Relaxed structures: F-43m GaSb(100) on I-42m Cu2CdSiTe4(001)

2 cells of GaSb(100) on 1 of Cu2CdSiTe4(001), with [001] along [100]; the film is strained by +0.2% and +0.2% in the plane and +0.0% along its normal. The learned potential PET-MAD placed the film on the substrate, for up to three pairs of terminations. DFT then relaxed up to 6 Å on each side of the interface, with the rest of the substrate held and the rest of the film rigid, and the same atoms of each slab alone.

The interface (4 Cd, 8 Cu, 16 Ga, 16 Sb, 4 Si and 16 Te atoms), relaxed in r2SCAN+rVV10:
64
Lattice="6.1193 0 0 0 6.1193 0 0 0 60.48" pbc="T T F"
Cu 3.054 0.032 7.548
Te 4.938 1.543 7.556
Te 1.202 4.6 7.552
Cd 3.054 3.055 9.092
Si 6.117 0.001 9.188
Te 1.423 1.406 10.762
Te 4.691 4.713 10.756
Cu 3.06 0 12.11
Cu 0 3.06 12.11
Te 4.465 1.655 13.466
Te 1.655 4.465 13.466
Cd 0 0 15.057
Si 3.06 3.06 15.057
Te 1.655 1.655 16.648
Te 4.465 4.465 16.648
Cu 3.06 0 18.004
Cu 0 3.06 18.004
Te 4.714 1.405 19.36
Te 1.405 4.714 19.36
Si 0 0 20.951
Cd 3.06 3.06 20.951
Te 1.405 1.405 22.542
Te 4.714 4.714 22.542
Cu 3.06 0 23.898
Cu 0 3.06 23.898
Te 4.462 1.668 25.251
Te 1.661 4.446 25.252
Cd 6.118 6.115 26.794
Si 3.061 3.055 26.878
Te 1.605 1.626 28.438
Te 4.518 4.481 28.439
Cu 0.002 3.052 29.83
Ga 3.06 6.112 30.182
Sb 4.744 1.589 31.332
Sb 1.378 4.513 31.333
Ga 3.06 3.05 32.811
Ga 0 6.11 32.92
Sb 1.548 1.535 34.389
Sb 4.572 4.564 34.389
Ga 0 3.049 35.91
Ga 3.059 6.108 35.91
Sb 4.589 1.519 37.438
Sb 1.53 4.579 37.438
Ga 3.059 3.049 38.965
Ga 0 6.108 38.965
Sb 1.53 1.519 40.492
Sb 4.589 4.579 40.492
Ga 0 3.049 42.019
Ga 3.059 6.108 42.019
Sb 4.589 1.519 43.547
Sb 1.53 4.579 43.547
Ga 3.059 3.049 45.074
Ga 0 6.108 45.074
Sb 1.53 1.519 46.601
Sb 4.589 4.579 46.601
Ga 0 3.049 48.129
Ga 3.059 6.108 48.129
Sb 4.597 1.525 49.645
Sb 1.524 4.569 49.645
Ga 3.06 3.048 51.218
Ga 0 6.106 51.216
Sb 1.769 1.278 52.822
Sb 4.362 4.805 52.822
Ga 0.007 3.041 52.926

The strained slab of F-43m GaSb(100) alone (16 Ga and 16 Sb atoms), relaxed in r2SCAN+rVV10:
32
Lattice="6.1193 0 0 0 6.1193 0 0 0 35.84" pbc="T T F"
Ga 3.061 6.109 7.008
Sb 4.828 1.757 7.109
Sb 1.294 4.341 7.11
Ga 3.058 3.046 8.742
Ga 6.117 6.105 8.742
Sb 1.531 1.511 10.293
Sb 4.584 4.578 10.293
Ga 6.116 3.042 11.811
Ga 3.056 6.102 11.811
Sb 4.586 1.513 13.338
Sb 1.526 4.572 13.338
Ga 3.056 3.042 14.866
Ga 6.116 6.102 14.866
Sb 1.526 1.513 16.393
Sb 4.586 4.572 16.393
Ga 6.116 3.042 17.92
Ga 3.056 6.102 17.92
Sb 4.586 1.513 19.448
Sb 1.526 4.572 19.448
Ga 3.056 3.042 20.975
Ga 6.116 6.102 20.975
Sb 1.526 1.513 22.502
Sb 4.586 4.572 22.502
Ga 6.116 3.042 24.029
Ga 3.056 6.102 24.029
Sb 4.594 1.518 25.546
Sb 1.521 4.563 25.546
Ga 3.056 3.041 27.119
Ga 6.116 6.099 27.117
Sb 1.765 1.272 28.723
Sb 4.359 4.799 28.723
Ga 0.004 3.035 28.826

The interface (4 Cd, 8 Cu, 16 Ga, 16 Sb, 4 Si and 16 Te atoms), relaxed in r2SCAN+rVV10:
64
Lattice="6.1193 0 0 0 6.1193 0 0 0 60.48" pbc="T T F"
Cu 3.054 0.032 6.649
Te 4.938 1.543 6.657
Te 1.202 4.6 6.653
Cd 3.054 3.055 8.193
Si 6.117 0.001 8.289
Te 1.423 1.406 9.863
Te 4.691 4.713 9.857
Cu 3.06 0 11.211
Cu 0 3.06 11.211
Te 4.465 1.655 12.567
Te 1.655 4.465 12.567
Cd 0 0 14.158
Si 3.06 3.06 14.158
Te 1.655 1.655 15.749
Te 4.465 4.465 15.749
Cu 3.06 0 17.105
Cu 0 3.06 17.105
Te 4.714 1.405 18.461
Te 1.405 4.714 18.461
Si 0 0 20.052
Cd 3.06 3.06 20.052
Te 1.405 1.405 21.643
Te 4.714 4.714 21.643
Cu 3.06 0 22.999
Cu 0 3.06 22.999
Te 1.624 4.493 24.347
Te 4.48 1.635 24.367
Si 2.945 2.958 25.93
Cd 6.019 6.06 26.017
Te 1.788 1.315 27.593
Te 4.619 4.098 27.608
Cu 6.012 2.39 28.939
Sb 2.903 5.361 29.538
Ga 4.826 1.028 30.47
Ga 1.16 3.535 30.593
Sb 3.034 2.283 32.06
Sb 6.077 5.407 32.096
Ga 1.519 0.77 33.63
Ga 4.541 3.849 33.608
Sb 6.092 2.311 35.148
Sb 3.032 5.37 35.148
Ga 4.562 0.781 36.676
Ga 1.502 3.841 36.676
Sb 3.032 2.311 38.203
Sb 6.092 5.37 38.203
Ga 1.502 0.781 39.73
Ga 4.562 3.841 39.73
Sb 6.092 2.311 41.257
Sb 3.032 5.37 41.257
Ga 4.562 0.781 42.785
Ga 1.502 3.841 42.785
Sb 3.032 2.311 44.312
Sb 6.092 5.37 44.312
Ga 1.502 0.781 45.839
Ga 4.562 3.841 45.839
Sb 6.092 2.311 47.366
Sb 3.032 5.37 47.366
Ga 4.544 0.766 48.902
Ga 1.515 3.858 48.897
Sb 3.037 2.322 50.446
Sb 6.1 5.378 50.447
Ga 1.11 1.196 51.866
Ga 4.979 3.442 51.864
Sb 6.048 2.268 53.851

The strained slab of F-43m GaSb(100) alone (16 Ga and 16 Sb atoms), relaxed in r2SCAN+rVV10:
32
Lattice="6.1193 0 0 0 6.1193 0 0 0 38.4" pbc="T T F"
Sb 2.448 5.951 6.865
Ga 4.24 0.346 8.582
Ga 1.933 4.158 8.58
Sb 3.134 2.308 10.017
Sb 6.092 5.266 10.016
Ga 1.488 0.793 11.513
Ga 4.57 3.831 11.613
Sb 6.094 2.309 13.091
Sb 3.035 5.369 13.091
Ga 4.565 0.779 14.618
Ga 1.505 3.839 14.618
Sb 3.035 2.309 16.145
Sb 6.094 5.369 16.145
Ga 1.505 0.779 17.673
Ga 4.565 3.839 17.673
Sb 6.094 2.309 19.2
Sb 3.035 5.369 19.2
Ga 4.565 0.779 20.727
Ga 1.505 3.839 20.727
Sb 3.035 2.309 22.255
Sb 6.094 5.369 22.255
Ga 1.505 0.779 23.782
Ga 4.565 3.839 23.782
Sb 6.094 2.309 25.309
Sb 3.035 5.369 25.309
Ga 4.546 0.764 26.844
Ga 1.518 3.857 26.84
Sb 3.039 2.32 28.388
Sb 6.102 5.377 28.389
Ga 1.112 1.194 29.809
Ga 4.981 3.44 29.806
Sb 6.05 2.266 31.794
